Relaxed structures from a DFT study of O at the coincidence interface of Ir(111) with β-Si3N4(0001)

They can include metastable forms and reference structures, such as a clean host or a free molecule. Learned potentials proposed many of the starting structures, and made any amorphous part.

A slab (Ir124N96OSi72), relaxed in r2SCAN with the first 67 atoms held:
293
Lattice="13.5935 0 0 -6.7967 11.7723 0 0 0 34.08" pbc="T T F"
N 4.512 0.007 15.265
N 11.263 1.143 15.309
N 2.021 1.412 15.267
N 6.974 1.462 15.267
Si 5.238 1.579 15.294
N 4.63 4.959 15.343
N 0.153 5.286 15.309
N 8.916 5.365 15.309
N -2.256 8.92 15.267
N 1.944 9.202 15.343
N 6.962 9.406 15.343
Si -1.286 10.365 15.294
Si -4.009 11.622 15.294
Si -1.24 2.526 15.41
Si 9.57 3.73 15.41
Si -1.59 5.539 15.41
Si 5.612 6.444 15.424
Si 2.74 7.608 15.424
Si 5.184 9.514 15.424
N 11.308 3.931 15.517
N 4.512 7.856 15.495
Si 10.638 0.276 16.682
Si 7.883 1.437 16.733
Si 1.588 2.211 16.733
N 4.718 2.366 16.71
N 2.419 3.825 16.675
Si 4.221 4.007 16.731
Si 1.216 5.178 16.682
Si 8.479 6.34 16.682
N 6.784 6.451 16.665
N 2.16 6.59 16.665
N -4.545 8.058 16.675
Si -2.731 8.146 16.733
Si 7.99 9.528 16.731
Si 1.325 10.032 16.731
N -0.345 10.422 16.71
N 4.593 10.525 16.665
N -4.431 10.778 16.71
N 2.068 11.683 16.675
N -0.155 2.509 16.801
N 9.012 2.798 16.801
N -2.118 6.487 16.801
Ir 4.514 1.592 18.641
Ir 10.074 1.666 18.585
Ir 0.295 3.995 18.585
Ir 9.963 6.134 18.585
Ir -3.658 10.989 18.641
Ir -0.913 10.986 18.641
Ir -0.835 1.588 18.661
Ir 8.554 3.848 18.661
Ir 7.115 6.255 18.73
Ir -0.98 6.359 18.661
Ir 1.825 6.401 18.73
Ir 4.596 10.91 18.73
Ir 11.308 3.931 18.84
Ir 3.032 3.961 18.783
Ir 5.827 3.951 18.783
Ir 8.624 8.521 18.783
Ir 0.473 8.669 18.783
Ir 7.236 10.947 18.783
Ir 1.879 11.084 18.783
Ir 1.815 1.53 18.889
Ir 7.179 1.582 18.889
Ir 4.49 6.31 18.857
Ir 3.184 8.647 18.857
Ir 5.862 8.61 18.857
Ir -2.255 8.682 18.889
N 4.512 0.007 6.501
N 11.309 3.931 6.519
N 4.512 7.856 6.519
N 11.292 1.085 6.721
N 2.058 1.45 6.713
N 6.988 1.412 6.713
N 4.492 5.014 6.718
N 0.189 5.34 6.721
N 8.852 5.369 6.721
N -2.307 8.933 6.713
N 2.061 9.293 6.718
N 6.983 9.259 6.718
Si 2.811 0.054 6.941
Si 5.403 1.457 6.941
Si -1.474 10.283 6.941
Si 12.12 2.436 6.957
Si 9.608 3.977 6.957
Si -1.396 5.381 6.957
Si 5.325 6.362 6.956
Si 2.812 7.899 6.956
Si 5.399 9.306 6.956
N 9.045 0.006 8.084
Si 10.8 0.193 8.062
Si 8.006 1.433 8.055
Si 1.53 2.321 8.055
N 4.71 2.465 8.139
N 2.246 3.933 8.084
Si 4.002 4.121 8.058
Si 1.207 5.36 8.062
Si 8.326 6.241 8.062
N 9.041 7.854 8.084
Si -2.798 8.041 8.055
Si 8.001 9.281 8.058
Si 1.533 10.165 8.058
N -0.255 10.379 8.139
N -4.513 10.722 8.139
N -0.256 2.537 8.156
N 9.087 2.872 8.156
N -2.091 6.385 8.156
N 6.54 6.459 8.157
N 2.288 6.797 8.157
N 4.707 10.31 8.157
N 4.512 0.007 9.528
N 11.335 1.014 9.581
N 1.973 1.447 9.571
N 7.028 1.486 9.571
Si 5.262 1.638 9.603
Si -1.248 2.469 9.624
Si 9.524 3.765 9.624
N 11.309 3.931 9.559
N 4.535 4.943 9.578
N 0.229 5.412 9.581
N 8.769 5.367 9.581
Si -1.536 5.561 9.624
Si 5.549 6.394 9.624
Si 2.728 7.689 9.624
N 4.512 7.856 9.558
N -2.263 8.861 9.571
N 1.978 9.292 9.578
N 7.023 9.331 9.578
Si 5.26 9.484 9.624
Si -1.247 10.314 9.603
Si -4.072 11.614 9.603
N 9.046 0.005 11.026
Si 10.808 0.187 11.015
Si 8.008 1.441 11.005
Si 1.522 2.318 11.005
N -0.251 2.49 11.048
N 4.749 2.501 11.02
N 9.043 2.89 11.048
N 2.247 3.935 11.026
Si 4.01 4.12 11.015
Si 1.208 5.37 11.015
Si 8.316 6.237 11.015
N -2.053 6.414 11.048
N 6.546 6.411 11.046
N 2.244 6.816 11.046
N 9.04 7.854 11.025
Si -2.792 8.035 11.005
Si 7.998 9.288 11.015
Si 1.528 10.158 11.015
N -0.244 10.328 11.02
N 4.746 10.34 11.046
N -4.563 10.738 11.02
N 4.512 0.007 12.428
N 2 1.444 12.444
N 7.012 1.465 12.444
N -2.273 8.886 12.444
N 11.325 1.043 12.458
Si 5.238 1.629 12.451
Si -1.246 2.492 12.494
Si 9.543 3.751 12.494
N 11.309 3.931 12.507
N 4.529 4.974 12.465
N 0.208 5.39 12.458
N 8.799 5.361 12.458
Si -1.558 5.55 12.494
Si 5.557 6.423 12.495
Si 2.749 7.667 12.495
N 4.512 7.856 12.5
N 2.008 9.281 12.465
N 6.999 9.311 12.465
Si 5.23 9.477 12.495
Si -1.243 10.34 12.451
Si -4.052 11.598 12.451
Si 10.815 0.194 13.895
Si 8.011 1.446 13.879
Si 1.517 2.318 13.879
N -0.255 2.484 13.935
N 4.743 2.499 13.878
N 9.041 2.897 13.935
N 2.251 3.941 13.936
Si 4.031 4.121 13.905
Si 1.199 5.372 13.895
Si 8.319 6.228 13.895
N -2.046 6.413 13.935
N 6.559 6.425 13.922
N 2.25 6.797 13.922
N 9.033 7.855 13.936
Si -2.789 8.03 13.879
Si 7.987 9.306 13.905
Si 1.518 10.139 13.905
N -0.243 10.334 13.878
N 4.727 10.344 13.921
N -4.558 10.734 13.878
N 2.252 11.771 13.936
Ir 11.316 0.816 20.843
Ir 0.403 5.489 20.846
Ir 8.61 5.474 20.841
Ir 0.432 0.779 21.006
Ir 3.2 0.758 20.954
Ir 5.828 0.759 20.953
Ir 8.59 0.81 21.029
Ir -0.933 3.132 20.997
Ir 1.763 3.137 21.014
Ir 4.485 3.133 20.953
Ir 9.948 3.145 20.999
Ir 7.237 3.155 20.991
Ir -2.281 5.5 21.011
Ir 3.111 5.493 20.969
Ir 5.866 5.466 20.981
Ir -3.622 7.827 21.019
Ir -0.919 7.842 20.999
Ir 4.511 7.85 21.018
Ir 7.255 7.816 20.969
Ir 1.771 7.87 20.98
Ir -4.979 10.181 20.955
Ir 0.44 10.229 20.957
Ir 3.167 10.235 20.973
Ir 5.901 10.215 20.977
Ir -2.285 10.252 20.962
Ir 7.238 0.01 23.181
Ir 9.971 0.005 23.164
Ir 0.426 2.349 23.203
Ir 3.15 2.347 23.177
Ir 5.869 2.357 23.194
Ir 8.591 2.369 23.203
Ir 11.304 2.35 23.181
Ir -0.915 4.697 23.163
Ir 1.793 4.72 23.184
Ir 4.499 4.705 23.181
Ir 7.22 4.724 23.193
Ir 9.948 4.718 23.185
Ir -2.271 7.051 23.207
Ir 0.443 7.07 23.208
Ir 3.142 7.076 23.189
Ir 5.871 7.053 23.189
Ir 8.587 7.063 23.186
Ir -3.631 9.415 23.196
Ir -0.925 9.422 23.201
Ir 1.793 9.441 23.194
Ir 4.527 9.425 23.19
Ir 7.247 9.415 23.183
Ir -4.999 11.769 23.197
Ir -2.277 11.766 23.238
Ir 5.872 11.757 23.198
Ir 4.502 1.55 25.41
Ir 1.782 1.569 25.398
Ir 7.229 1.573 25.401
Ir 9.95 1.577 25.384
Ir 12.66 1.574 25.395
Ir 0.42 3.932 25.377
Ir 3.142 3.924 25.382
Ir 5.869 3.929 25.389
Ir 8.589 3.93 25.391
Ir 11.307 3.931 25.395
Ir -0.923 6.287 25.413
Ir 1.784 6.28 25.399
Ir 4.509 6.279 25.392
Ir 7.233 6.279 25.394
Ir 9.954 6.273 25.382
Ir -4.981 8.642 25.408
Ir 0.424 8.645 25.393
Ir 3.154 8.643 25.393
Ir 5.875 8.635 25.391
Ir -3.62 10.974 25.438
Ir -0.933 10.974 25.44
Ir 1.791 10.997 25.408
Ir 4.505 10.998 25.389
Ir 7.224 10.995 25.391
Ir -2.268 8.657 25.462
Ir 3.127 0.817 27.546
Ir 5.879 0.864 27.549
Ir -3.714 7.802 27.547
Ir -5.051 10.207 27.535
Ir 0.429 0.786 27.572
Ir 8.582 0.779 27.567
Ir 11.306 0.794 27.566
Ir -0.94 3.137 27.567
Ir 1.785 3.14 27.562
Ir 4.507 3.15 27.559
Ir 9.949 3.143 27.564
Ir 7.233 3.152 27.571
Ir -2.275 5.503 27.567
Ir 0.428 5.502 27.567
Ir 3.151 5.492 27.564
Ir 5.862 5.497 27.563
Ir 8.579 5.487 27.571
Ir 1.857 7.818 27.557
Ir 4.515 7.85 27.571
Ir 7.226 7.848 27.568
Ir 3.146 10.21 27.561
Ir 5.865 10.206 27.567
Ir 0.468 10.252 27.641
Ir -0.967 7.798 27.654
O -0.766 9.329 28.766

A slab (Ir125N96OSi72, net moment 1.3 μB), relaxed in r2SCAN with the first 67 atoms held:
294
Lattice="13.5935 0 0 -6.7967 11.7723 0 0 0 34.08" pbc="T T F"
N 4.512 0.007 15.265
N 11.263 1.143 15.309
N 2.021 1.412 15.267
N 6.974 1.462 15.267
Si 5.238 1.579 15.294
N 4.63 4.959 15.343
N 0.153 5.286 15.309
N 8.916 5.365 15.309
N -2.256 8.92 15.267
N 1.944 9.202 15.343
N 6.962 9.406 15.343
Si -1.286 10.365 15.294
Si -4.009 11.622 15.294
Si -1.24 2.526 15.41
Si 9.57 3.73 15.41
Si -1.59 5.539 15.41
Si 5.612 6.444 15.424
Si 2.74 7.608 15.424
Si 5.184 9.514 15.424
N 11.308 3.931 15.517
N 4.512 7.856 15.495
Si 10.638 0.276 16.682
Si 7.883 1.437 16.733
Si 1.588 2.211 16.733
N 4.718 2.366 16.71
N 2.419 3.825 16.675
Si 4.221 4.007 16.731
Si 1.216 5.178 16.682
Si 8.479 6.34 16.682
N 6.784 6.451 16.665
N 2.16 6.59 16.665
N -4.545 8.058 16.675
Si -2.731 8.146 16.733
Si 7.99 9.528 16.731
Si 1.325 10.032 16.731
N -0.345 10.422 16.71
N 4.593 10.525 16.665
N -4.431 10.778 16.71
N 2.068 11.683 16.675
N -0.155 2.509 16.801
N 9.012 2.798 16.801
N -2.118 6.487 16.801
Ir 4.514 1.592 18.641
Ir 10.074 1.666 18.585
Ir 0.295 3.995 18.585
Ir 9.963 6.134 18.585
Ir -3.658 10.989 18.641
Ir -0.913 10.986 18.641
Ir -0.835 1.588 18.661
Ir 8.554 3.848 18.661
Ir 7.115 6.255 18.73
Ir -0.98 6.359 18.661
Ir 1.825 6.401 18.73
Ir 4.596 10.91 18.73
Ir 11.308 3.931 18.84
Ir 3.032 3.961 18.783
Ir 5.827 3.951 18.783
Ir 8.624 8.521 18.783
Ir 0.473 8.669 18.783
Ir 7.236 10.947 18.783
Ir 1.879 11.084 18.783
Ir 1.815 1.53 18.889
Ir 7.179 1.582 18.889
Ir 4.49 6.31 18.857
Ir 3.184 8.647 18.857
Ir 5.862 8.61 18.857
Ir -2.255 8.682 18.889
O 8.855 3.191 5.301
N 11.31 3.926 6.544
N 4.513 7.856 6.525
N -2.319 11.767 6.499
Si 9.477 3.813 6.638
N 11.324 1.067 6.737
N 2.045 1.453 6.72
N 4.48 5.023 6.729
N 0.168 5.379 6.743
N -2.314 8.934 6.724
N 2.063 9.291 6.727
N 6.979 9.26 6.727
N 6.945 1.3 6.758
N 8.904 5.379 6.776
Si 2.785 0.049 6.933
Si 5.368 1.446 6.933
Si 12.101 2.458 6.949
Si -1.482 10.287 6.939
Si -1.425 5.346 6.966
Si 5.33 6.362 6.951
Si 2.811 7.893 6.957
Si 5.394 9.309 6.957
Si 8.016 1.447 8.046
N 9.047 0.003 8.099
Si 10.801 0.196 8.065
Si 1.512 2.326 8.056
N 4.698 2.469 8.141
N 9.056 2.886 8.117
N 2.234 3.938 8.093
Si 3.989 4.12 8.058
Si 1.19 5.368 8.064
Si 8.337 6.246 8.083
N 9.04 7.865 8.106
Si -2.794 8.033 8.059
Si 7.998 9.285 8.064
Si 1.529 10.169 8.058
N -0.261 10.361 8.144
N -4.528 10.727 8.146
N -0.263 2.536 8.162
N -2.106 6.381 8.167
N 6.542 6.455 8.161
N 2.288 6.798 8.166
N 4.705 10.305 8.167
N 4.51 0.006 9.537
N 11.335 1.014 9.591
N 1.971 1.449 9.576
N 7.026 1.484 9.579
Si 5.269 1.638 9.593
Si -1.253 2.474 9.62
Si 9.516 3.76 9.55
N 11.308 3.928 9.577
N 4.53 4.942 9.584
N 0.221 5.417 9.594
N 8.771 5.372 9.59
Si -1.55 5.552 9.624
Si 5.546 6.389 9.622
Si 2.726 7.69 9.625
N 4.511 7.853 9.574
N -2.265 8.861 9.581
N 1.977 9.292 9.586
N 7.019 9.33 9.588
Si 5.256 9.482 9.626
Si -1.25 10.312 9.601
Si -4.073 11.619 9.6
N 9.044 0.008 11.04
Si 10.806 0.189 11.013
Si 8.012 1.456 10.995
Si 1.517 2.319 11.002
N 4.748 2.499 11.022
N 9.046 2.9 11.028
N 2.245 3.936 11.039
Si 4.008 4.116 11.012
Si 1.204 5.372 11.014
Si 8.316 6.232 11.013
N 9.037 7.854 11.041
Si -2.792 8.032 11.005
Si 7.998 9.289 11.014
Si 1.526 10.162 11.012
N -0.246 10.326 11.026
N -4.563 10.74 11.025
N -0.252 2.489 11.055
N -2.058 6.413 11.058
N 6.544 6.409 11.052
N 2.243 6.816 11.055
N 4.742 10.339 11.055
N 4.513 0.008 12.44
N 1.999 1.444 12.45
N 7.014 1.47 12.447
Si 5.242 1.63 12.445
Si -1.245 10.34 12.448
Si -4.051 11.599 12.448
N 11.325 1.043 12.465
Si -1.247 2.494 12.49
Si 9.543 3.749 12.471
N 11.309 3.931 12.523
N 4.528 4.973 12.469
N 0.207 5.39 12.466
N 8.799 5.361 12.463
Si -1.561 5.548 12.492
Si 5.556 6.423 12.492
Si 2.748 7.668 12.493
N 4.511 7.855 12.515
N -2.274 8.886 12.451
N 2.007 9.283 12.47
N 6.998 9.312 12.471
Si 5.228 9.476 12.494
Si 10.814 0.193 13.889
Si 8.013 1.452 13.871
Si 1.514 2.319 13.873
N -0.256 2.484 13.943
N 4.743 2.498 13.884
N 9.043 2.9 13.936
N 2.251 3.94 13.95
Si 4.032 4.118 13.899
Si 1.2 5.373 13.889
Si 8.318 6.226 13.888
N -2.046 6.412 13.944
N 6.558 6.425 13.928
N 2.25 6.798 13.929
N 9.032 7.854 13.95
Si -2.788 8.027 13.874
Si 7.989 9.307 13.899
Si 1.516 10.142 13.899
N -0.244 10.334 13.885
N 4.726 10.343 13.93
N -4.557 10.734 13.885
N 9.048 0 13.95
Ir 11.317 0.819 20.845
Ir 0.403 5.489 20.846
Ir 8.611 5.476 20.846
Ir 0.422 0.787 20.996
Ir 3.198 0.765 20.951
Ir 5.828 0.762 20.952
Ir 8.602 0.818 21.021
Ir -0.931 3.138 21.003
Ir 1.762 3.138 21.019
Ir 4.485 3.136 20.956
Ir 9.947 3.147 21.003
Ir 7.237 3.155 20.995
Ir -2.279 5.496 21.002
Ir 3.111 5.494 20.969
Ir 5.865 5.467 20.984
Ir -3.624 7.824 21.019
Ir -0.92 7.839 20.997
Ir 7.252 7.817 20.969
Ir 1.771 7.872 20.982
Ir 4.512 7.851 21.02
Ir -4.985 10.186 20.954
Ir 0.442 10.232 20.955
Ir 3.171 10.243 20.971
Ir 5.899 10.217 20.984
Ir -2.286 10.257 20.953
Ir 1.79 0 23.196
Ir 4.512 0.004 23.216
Ir 7.23 0.009 23.179
Ir 9.955 -0.001 23.188
Ir 0.422 2.351 23.202
Ir 3.148 2.355 23.179
Ir 5.869 2.363 23.197
Ir 8.59 2.372 23.204
Ir 11.303 2.353 23.186
Ir -0.919 4.71 23.183
Ir 1.793 4.722 23.188
Ir 4.499 4.708 23.186
Ir 7.22 4.724 23.196
Ir 9.947 4.72 23.184
Ir -2.273 7.06 23.203
Ir 0.449 7.07 23.197
Ir 3.142 7.076 23.193
Ir 5.869 7.054 23.193
Ir 8.581 7.063 23.189
Ir -3.639 9.419 23.178
Ir -0.921 9.421 23.197
Ir 1.794 9.436 23.186
Ir 4.525 9.426 23.194
Ir 7.242 9.414 23.186
Ir 5.867 11.762 23.195
Ir 1.79 1.571 25.412
Ir 4.505 1.572 25.39
Ir 7.227 1.579 25.413
Ir 9.952 1.581 25.392
Ir 12.664 1.573 25.403
Ir 0.426 3.929 25.391
Ir 3.142 3.928 25.393
Ir 5.87 3.931 25.4
Ir 8.589 3.934 25.403
Ir 11.308 3.929 25.402
Ir -0.922 6.281 25.403
Ir 1.787 6.282 25.404
Ir 4.51 6.283 25.402
Ir 7.234 6.279 25.404
Ir 9.952 6.278 25.393
Ir -2.28 8.638 25.412
Ir 0.435 8.637 25.4
Ir 3.153 8.64 25.401
Ir 5.873 8.636 25.402
Ir 8.596 8.63 25.394
Ir -3.639 10.988 25.39
Ir -0.925 10.999 25.39
Ir 1.797 11.002 25.395
Ir 4.513 10.999 25.404
Ir 7.229 10.992 25.4
Ir 0.435 0.786 27.581
Ir 3.155 0.787 27.575
Ir 5.869 0.787 27.576
Ir 8.589 0.795 27.574
Ir 11.304 0.788 27.575
Ir -0.93 3.147 27.576
Ir 1.786 3.14 27.572
Ir 4.512 3.147 27.56
Ir 7.227 3.144 27.579
Ir 9.953 3.147 27.577
Ir -2.285 5.492 27.576
Ir 0.437 5.496 27.576
Ir 3.148 5.499 27.569
Ir 5.87 5.495 27.576
Ir 8.59 5.502 27.576
Ir 7.231 7.849 27.568
Ir -3.639 7.851 27.573
Ir -0.927 7.856 27.578
Ir 1.789 7.853 27.575
Ir 4.511 7.853 27.576
Ir -5.008 10.207 27.56
Ir -2.286 10.21 27.577
Ir 0.436 10.206 27.559
Ir 3.154 10.209 27.568
Ir 5.875 10.211 27.575
